Relaxed structures from a DFT study of B on C's site at the Frank partial of interstitial type in C (Fd-3m)

They can include metastable forms and reference structures, such as a clean host or a free molecule. Learned potentials proposed many of the starting structures, and made any amorphous part.

The defect in the dipole's cell (BC623, charge -1), relaxed in r2SCAN:
624
Lattice="13.1884 -13.3421 0.0001 13.2961 13.3421 0.0001 0 0 10.0687" pbc="T T T"
C 16.674 -8.152 0.004
C 16.702 -6.624 0.03
C 12.284 -6.46 0.007
C 9.329 -6.071 0.001
C 13.761 -5.958 0.022
C 9.311 -4.506 0.027
C 13.771 -4.418 0.05
C 10.79 -3.916 0.046
C 15.316 3.924 0.046
C 12.336 4.426 0.05
C 16.796 4.515 0.027
C 12.345 5.966 0.022
C 16.778 6.081 0.001
C 13.822 6.469 0.007
C 9.403 6.631 0.03
C 9.43 8.159 0.005
C 18.183 -6.251 0.052
C 18.209 -4.687 0.069
C 19.682 -4.318 0.072
C 15.266 -3.949 0.067
C 19.735 -2.739 0.091
C 15.288 -2.383 0.098
C 10.781 -2.346 0.079
C 7.78 -1.944 0.083
C 16.788 -1.917 0.127
C 12.289 -1.816 0.087
C 12.301 -0.249 0.114
C 13.806 0.257 0.114
C 13.818 1.824 0.087
C 9.318 1.925 0.127
C 18.326 1.952 0.083
C 10.819 2.391 0.098
C 15.326 2.354 0.079
C 6.369 2.745 0.091
C 10.84 3.957 0.067
C 6.422 4.325 0.072
C 7.897 4.693 0.069
C 7.921 6.257 0.052
C 16.779 -0.299 0.192
C 9.326 0.307 0.192
C 7.851 -0.162 0.295
C 18.254 0.17 0.295
C 5.332 -0.902 1.008
C 20.78 0.913 1.007
C 23.608 -1.272 1.149
C 3.878 -0.722 1.073
B 22.228 -0.722 1.092
C 3.867 0.714 1.094
C 22.231 0.757 1.071
C 2.533 1.259 1.143
C 12.995 -12.577 1.157
C 15.848 -10.583 1.205
C 11.584 -10.529 1.189
C 13.006 -10.007 1.204
C 8.634 -8.697 1.218
C 13.014 -8.492 1.233
C 10.091 -8.066 1.23
C 14.475 -8.011 1.248
C 7.134 -6.305 1.241
C 7.115 -4.749 1.244
C 4.12 -3.136 1.19
C 21.947 -3.108 1.229
C 23.451 -2.755 1.208
C 5.549 -2.39 1.182
C 24.909 1.276 1.151
C 20.553 2.399 1.183
C 4.156 3.116 1.224
C 21.986 3.15 1.189
C 18.992 4.76 1.244
C 18.972 6.315 1.241
C 11.63 8.018 1.248
C 16.015 8.077 1.231
C 13.091 8.501 1.233
C 17.472 8.708 1.218
C 13.097 10.017 1.204
C 14.519 10.537 1.19
C 14.491 12.074 1.151
C 13.109 12.584 1.157
C 17.394 -8.725 1.26
C 18.91 -6.85 1.312
C 10.072 -6.536 1.255
C 14.492 -6.489 1.275
C 15.976 -6.056 1.293
C 11.543 -5.963 1.271
C 20.409 -4.933 1.309
C 15.999 -4.505 1.319
C 11.537 -4.416 1.298
C 17.487 -4.089 1.337
C 8.565 -4.036 1.289
C 13.029 -3.894 1.313
C 8.534 -2.418 1.331
C 13.036 -2.339 1.341
C 10.034 -1.831 1.348
C 16.073 1.84 1.348
C 13.071 2.347 1.341
C 17.574 2.427 1.331
C 13.077 3.902 1.313
C 17.541 4.045 1.289
C 8.618 4.096 1.338
C 14.57 4.425 1.298
C 10.107 4.513 1.32
C 5.696 4.938 1.309
C 14.564 5.972 1.271
C 10.129 6.063 1.293
C 11.614 6.496 1.276
C 16.035 6.546 1.255
C 7.194 6.856 1.311
C 8.71 8.733 1.261
C 17.525 -2.495 1.376
C 19.022 -2.092 1.421
C 14.545 -1.841 1.358
C 14.55 -0.268 1.382
C 10.06 -0.233 1.413
C 16.046 0.241 1.413
C 11.557 0.276 1.382
C 11.562 1.849 1.358
C 7.085 2.097 1.422
C 8.582 2.502 1.376
C 18.988 -0.427 1.665
C 7.121 0.436 1.666
C 5.733 -0.067 2.156
C 20.376 0.072 2.16
C 4.636 1.048 2.342
C 13.671 -12.065 2.419
C 3.356 -2.73 2.435
C 3.251 -1.243 2.362
C 21.447 -1.052 2.39
C 1.861 -0.753 2.397
C 24.256 -0.754 2.403
C 1.854 0.756 2.404
C 24.242 0.759 2.395
C 22.852 1.255 2.356
C 22.752 2.744 2.438
C 12.439 12.074 2.427
C 13.711 -10.526 2.456
C 10.865 -10.031 2.454
C 15.154 -10.046 2.469
C 10.838 -8.528 2.483
C 15.192 -8.546 2.501
C 16.674 -8.152 2.521
C 12.286 -7.986 2.497
C 7.867 -6.741 2.499
C 16.702 -6.624 2.547
C 12.284 -6.46 2.524
C 9.329 -6.071 2.518
C 13.761 -5.958 2.539
C 9.311 -4.506 2.544
C 6.379 -4.32 2.49
C 6.321 -2.762 2.478
C 21.234 -2.516 2.489
C 4.863 2.52 2.477
C 19.785 2.773 2.477
C 19.727 4.33 2.491
C 16.796 4.515 2.544
C 21.187 5.065 2.485
C 12.345 5.966 2.54
C 16.778 6.081 2.518
C 13.822 6.469 2.524
C 9.403 6.631 2.548
C 18.239 6.751 2.499
C 13.819 7.995 2.497
C 9.43 8.158 2.522
C 18.215 8.288 2.485
C 15.269 8.538 2.483
C 10.914 8.552 2.503
C 10.951 10.049 2.47
C 15.241 10.042 2.454
C 12.394 10.534 2.459
C 18.183 -6.251 2.569
C 18.208 -4.689 2.587
C 13.771 -4.418 2.567
C 19.68 -4.322 2.588
C 10.791 -3.916 2.563
C 15.266 -3.949 2.584
C 19.734 -2.746 2.61
C 15.288 -2.383 2.615
C 10.781 -2.346 2.596
C 7.78 -1.944 2.6
C 16.789 -1.917 2.644
C 12.289 -1.816 2.604
C 12.301 -0.249 2.631
C 13.806 0.257 2.631
C 13.818 1.824 2.605
C 9.318 1.925 2.644
C 18.327 1.953 2.6
C 10.819 2.391 2.615
C 15.326 2.354 2.596
C 6.369 2.744 2.609
C 15.316 3.924 2.563
C 10.84 3.957 2.584
C 6.422 4.325 2.589
C 12.336 4.426 2.567
C 7.897 4.693 2.587
C 7.921 6.257 2.569
C 16.781 -0.299 2.709
C 9.326 0.307 2.709
C 7.851 -0.162 2.812
C 18.258 0.169 2.811
C 5.332 -0.902 3.525
C 20.773 0.912 3.521
C 3.878 -0.722 3.59
C 22.232 -0.708 3.621
C 3.867 0.714 3.612
C 22.229 0.73 3.586
C 12.997 -12.576 3.675
C 15.849 -10.583 3.722
C 11.586 -10.529 3.706
C 13.008 -10.007 3.721
C 8.634 -8.697 3.736
C 13.014 -8.492 3.75
C 10.091 -8.067 3.748
C 4.12 -3.136 3.707
C 21.946 -3.111 3.744
C 23.443 -2.751 3.721
C 5.549 -2.39 3.699
C 23.571 -1.251 3.66
C 2.533 1.26 3.66
C 24.91 1.276 3.666
C 20.558 2.4 3.699
C 4.156 3.116 3.741
C 21.987 3.148 3.707
C 16.015 8.077 3.748
C 17.472 8.708 3.735
C 13.098 10.015 3.721
C 14.52 10.537 3.707
C 14.493 12.073 3.67
C 13.114 12.584 3.677
C 17.394 -8.725 3.778
C 14.475 -8.011 3.765
C 18.911 -6.849 3.829
C 10.072 -6.536 3.772
C 14.492 -6.489 3.793
C 7.134 -6.304 3.758
C 15.977 -6.056 3.81
C 11.542 -5.963 3.788
C 20.409 -4.932 3.827
C 7.115 -4.749 3.761
C 15.999 -4.505 3.837
C 11.537 -4.416 3.816
C 8.565 -4.036 3.806
C 13.029 -3.894 3.83
C 8.534 -2.418 3.848
C 17.573 2.427 3.848
C 13.077 3.902 3.831
C 17.541 4.045 3.806
C 14.57 4.425 3.816
C 10.107 4.512 3.837
C 18.992 4.76 3.761
C 5.696 4.938 3.826
C 14.564 5.972 3.788
C 10.129 6.063 3.811
C 18.972 6.315 3.758
C 11.614 6.496 3.794
C 16.035 6.546 3.772
C 7.194 6.856 3.829
C 11.631 8.017 3.766
C 13.092 8.5 3.751
C 8.711 8.731 3.78
C 17.487 -4.089 3.855
C 17.524 -2.495 3.893
C 13.036 -2.339 3.858
C 19.021 -2.092 3.938
C 10.034 -1.831 3.865
C 14.545 -1.841 3.875
C 14.55 -0.268 3.899
C 10.06 -0.233 3.93
C 16.047 0.241 3.929
C 11.557 0.276 3.899
C 11.562 1.849 3.875
C 16.073 1.84 3.865
C 7.085 2.097 3.939
C 13.071 2.347 3.858
C 8.582 2.502 3.893
C 8.618 4.096 3.855
C 18.988 -0.429 4.183
C 7.121 0.436 4.183
C 5.733 -0.067 4.674
C 20.376 0.077 4.674
C 13.672 -12.064 4.936
C 3.252 -1.243 4.88
C 21.475 -1.037 4.87
C 1.863 -0.753 4.915
C 24.251 -0.749 4.92
C 1.855 0.756 4.922
C 24.245 0.761 4.912
C 4.637 1.048 4.86
C 22.854 1.252 4.877
C 12.435 12.073 4.937
C 13.712 -10.526 4.974
C 10.865 -10.033 4.971
C 15.155 -10.045 4.987
C 10.837 -8.529 5
C 15.193 -8.546 5.018
C 16.675 -8.151 5.039
C 12.286 -7.986 5.014
C 7.867 -6.741 5.016
C 12.284 -6.461 5.041
C 9.329 -6.071 5.036
C 6.379 -4.319 5.008
C 6.321 -2.762 4.995
C 3.356 -2.73 4.952
C 21.244 -2.511 4.996
C 4.863 2.52 4.994
C 22.751 2.739 4.951
C 19.786 2.773 4.994
C 19.727 4.33 5.008
C 21.187 5.065 5.002
C 16.778 6.081 5.036
C 13.822 6.469 5.042
C 18.239 6.751 5.016
C 13.82 7.995 5.015
C 9.43 8.158 5.04
C 18.215 8.288 5.002
C 15.269 8.538 5.001
C 10.913 8.553 5.019
C 15.241 10.042 4.971
C 10.949 10.054 4.986
C 12.393 10.534 4.974
C 16.702 -6.623 5.064
C 18.184 -6.25 5.087
C 13.761 -5.958 5.057
C 18.209 -4.686 5.104
C 9.311 -4.506 5.061
C 13.771 -4.418 5.084
C 19.684 -4.318 5.106
C 10.79 -3.916 5.08
C 15.266 -3.949 5.101
C 19.738 -2.736 5.126
C 15.287 -2.383 5.132
C 10.781 -2.346 5.113
C 7.78 -1.944 5.117
C 12.289 -1.816 5.122
C 12.301 -0.249 5.148
C 13.805 0.257 5.148
C 13.818 1.824 5.122
C 18.327 1.954 5.117
C 10.819 2.391 5.132
C 15.326 2.354 5.113
C 6.369 2.745 5.126
C 15.316 3.924 5.08
C 10.84 3.956 5.101
C 6.422 4.325 5.106
C 12.336 4.426 5.084
C 16.795 4.515 5.061
C 7.897 4.693 5.104
C 12.345 5.966 5.057
C 7.921 6.257 5.087
C 9.404 6.63 5.065
C 16.788 -1.917 5.161
C 16.781 -0.299 5.225
C 9.326 0.307 5.226
C 9.318 1.925 5.162
C 7.851 -0.162 5.329
C 18.257 0.169 5.328
C 5.332 -0.902 6.042
C 20.774 0.911 6.039
C 3.879 -0.722 6.107
C 22.238 -0.704 6.128
C 3.868 0.714 6.129
C 22.23 0.733 6.106
C 12.996 -12.576 6.191
C 15.849 -10.583 6.239
C 11.586 -10.529 6.223
C 13.008 -10.007 6.238
C 4.12 -3.136 6.224
C 23.445 -2.75 6.24
C 5.549 -2.39 6.217
C 23.574 -1.25 6.178
C 2.533 1.26 6.178
C 24.911 1.277 6.185
C 20.557 2.4 6.215
C 21.987 3.146 6.223
C 13.097 10.016 6.239
C 14.519 10.537 6.224
C 14.491 12.073 6.186
C 13.109 12.584 6.192
C 8.634 -8.698 6.252
C 17.394 -8.724 6.295
C 13.014 -8.492 6.267
C 10.091 -8.068 6.265
C 14.475 -8.011 6.282
C 18.911 -6.848 6.346
C 10.072 -6.537 6.289
C 14.493 -6.489 6.31
C 7.134 -6.304 6.275
C 15.977 -6.055 6.327
C 11.542 -5.963 6.305
C 20.41 -4.93 6.344
C 7.114 -4.749 6.278
C 11.537 -4.416 6.333
C 8.565 -4.036 6.323
C 13.029 -3.894 6.348
C 21.949 -3.108 6.26
C 4.156 3.116 6.258
C 13.077 3.902 6.348
C 17.541 4.045 6.323
C 14.57 4.425 6.333
C 18.992 4.76 6.278
C 5.697 4.939 6.344
C 14.564 5.972 6.305
C 10.129 6.062 6.328
C 18.972 6.315 6.275
C 11.614 6.496 6.31
C 16.035 6.546 6.29
C 7.195 6.856 6.346
C 11.63 8.019 6.283
C 16.015 8.077 6.265
C 13.091 8.501 6.267
C 8.712 8.732 6.295
C 17.472 8.708 6.252
C 16 -4.505 6.354
C 17.488 -4.088 6.372
C 17.524 -2.494 6.41
C 8.534 -2.418 6.365
C 13.036 -2.339 6.375
C 10.034 -1.831 6.382
C 14.544 -1.841 6.392
C 14.55 -0.268 6.416
C 10.06 -0.233 6.447
C 16.046 0.241 6.446
C 11.557 0.276 6.416
C 11.562 1.849 6.392
C 16.073 1.84 6.382
C 13.071 2.347 6.375
C 17.573 2.427 6.365
C 8.582 2.502 6.41
C 8.618 4.096 6.372
C 10.107 4.512 6.354
C 19.021 -2.089 6.456
C 7.085 2.097 6.456
C 18.986 -0.427 6.699
C 7.121 0.436 6.7
C 5.733 -0.067 7.191
C 20.375 0.077 7.188
C 3.252 -1.243 7.396
C 21.475 -1.037 7.367
C 1.862 -0.753 7.431
C 24.25 -0.749 7.441
C 1.855 0.756 7.438
C 24.244 0.762 7.432
C 4.637 1.048 7.377
C 22.854 1.252 7.397
C 13.672 -12.064 7.453
C 13.712 -10.526 7.491
C 10.865 -10.033 7.488
C 15.155 -10.045 7.504
C 10.837 -8.529 7.517
C 15.193 -8.546 7.535
C 12.286 -7.986 7.531
C 7.867 -6.74 7.533
C 6.379 -4.319 7.525
C 6.321 -2.762 7.512
C 3.356 -2.73 7.469
C 21.244 -2.509 7.51
C 4.864 2.52 7.511
C 22.75 2.74 7.468
C 19.786 2.772 7.512
C 19.727 4.33 7.524
C 21.187 5.065 7.518
C 18.239 6.751 7.533
C 13.82 7.995 7.532
C 18.215 8.288 7.519
C 15.269 8.538 7.517
C 10.913 8.554 7.536
C 15.241 10.042 7.488
C 10.949 10.054 7.506
C 12.393 10.534 7.492
C 12.434 12.073 7.454
C 16.675 -8.151 7.556
C 16.703 -6.623 7.581
C 12.284 -6.461 7.558
C 18.184 -6.249 7.604
C 9.328 -6.071 7.552
C 13.761 -5.958 7.574
C 18.21 -4.685 7.621
C 9.311 -4.506 7.578
C 13.771 -4.418 7.601
C 19.684 -4.317 7.624
C 10.79 -3.916 7.597
C 15.266 -3.949 7.618
C 19.738 -2.734 7.643
C 15.287 -2.383 7.649
C 10.781 -2.346 7.63
C 7.78 -1.944 7.634
C 12.289 -1.816 7.639
C 13.818 1.824 7.639
C 18.326 1.953 7.634
C 10.819 2.391 7.649
C 15.325 2.354 7.63
C 6.369 2.745 7.643
C 15.316 3.924 7.597
C 10.84 3.956 7.618
C 6.422 4.325 7.623
C 12.336 4.426 7.601
C 16.795 4.515 7.578
C 7.897 4.693 7.621
C 12.345 5.966 7.574
C 16.778 6.081 7.553
C 7.922 6.257 7.604
C 13.822 6.469 7.559
C 9.404 6.631 7.581
C 9.431 8.158 7.556
C 16.788 -1.918 7.678
C 16.779 -0.299 7.742
C 12.301 -0.249 7.665
C 9.327 0.307 7.743
C 13.806 0.257 7.665
C 9.318 1.925 7.679
C 7.851 -0.162 7.847
C 18.253 0.169 7.846
C 5.332 -0.902 8.559
C 3.878 -0.722 8.624
C 22.231 -0.707 8.636
C 3.867 0.714 8.646
C 22.228 0.731 8.625
C 20.772 0.911 8.556
C 12.997 -12.576 8.708
C 11.586 -10.529 8.741
C 4.12 -3.136 8.741
C 5.549 -2.39 8.734
C 23.57 -1.25 8.697
C 2.533 1.26 8.695
C 24.911 1.276 8.704
C 20.557 2.399 8.732
C 21.986 3.149 8.739
C 14.52 10.537 8.74
C 14.493 12.073 8.701
C 13.113 12.584 8.707
C 15.849 -10.583 8.756
C 13.008 -10.007 8.755
C 8.633 -8.696 8.768
C 17.394 -8.725 8.812
C 13.014 -8.492 8.784
C 10.091 -8.067 8.782
C 14.475 -8.011 8.799
C 10.072 -6.536 8.806
C 14.492 -6.489 8.827
C 7.134 -6.305 8.792
C 15.977 -6.056 8.845
C 11.542 -5.963 8.822
C 7.115 -4.749 8.796
C 11.537 -4.416 8.85
C 8.565 -4.036 8.841
C 21.947 -3.109 8.777
C 23.443 -2.75 8.759
C 4.156 3.116 8.776
C 17.541 4.045 8.84
C 18.992 4.76 8.795
C 14.564 5.972 8.823
C 10.129 6.063 8.845
C 18.972 6.315 8.792
C 11.614 6.496 8.827
C 16.035 6.546 8.807
C 11.631 8.018 8.799
C 16.015 8.077 8.782
C 13.092 8.501 8.784
C 8.712 8.732 8.811
C 17.472 8.708 8.77
C 13.097 10.015 8.756
C 18.911 -6.849 8.863
C 20.409 -4.931 8.861
C 15.999 -4.505 8.871
C 17.487 -4.088 8.889
C 13.029 -3.894 8.865
C 17.523 -2.495 8.926
C 8.534 -2.418 8.882
C 13.036 -2.339 8.893
C 10.034 -1.831 8.899
C 14.544 -1.841 8.909
C 14.55 -0.268 8.933
C 11.557 0.276 8.933
C 11.562 1.849 8.909
C 16.073 1.84 8.899
C 13.071 2.347 8.893
C 17.573 2.427 8.882
C 8.582 2.502 8.927
C 13.077 3.902 8.865
C 8.618 4.096 8.889
C 14.57 4.425 8.85
C 10.107 4.512 8.871
C 5.696 4.938 8.861
C 7.195 6.856 8.863
C 19.018 -2.089 8.973
C 10.06 -0.233 8.964
C 16.046 0.241 8.964
C 7.085 2.097 8.973
C 18.978 -0.423 9.212
C 7.121 0.436 9.217
C 5.733 -0.067 9.708
C 20.366 0.07 9.695
C 21.44 -1.042 9.848
C 3.251 -1.243 9.914
C 1.861 -0.753 9.948
C 24.242 0.76 9.949
C 4.637 1.048 9.894
C 22.853 1.26 9.915
C 13.671 -12.065 9.971
C 13.711 -10.526 10.008
C 10.865 -10.03 10.004
C 15.155 -10.046 10.021
C 10.838 -8.527 10.034
C 12.286 -7.985 10.048
C 6.379 -4.32 10.042
C 6.321 -2.762 10.029
C 3.356 -2.73 9.986
C 21.236 -2.507 10.02
C 24.254 -0.753 9.961
C 1.854 0.756 9.956
C 4.863 2.52 10.028
C 22.753 2.746 9.981
C 19.785 2.772 10.03
C 19.727 4.33 10.041
C 21.187 5.065 10.036
C 13.819 7.995 10.049
C 18.215 8.288 10.036
C 15.269 8.538 10.035
C 15.24 10.042 10.006
C 10.95 10.051 10.023
C 12.393 10.535 10.007
C 12.438 12.074 9.965
C 15.192 -8.546 10.052
C 7.867 -6.741 10.05
C 18.239 6.751 10.051
C 10.914 8.552 10.052
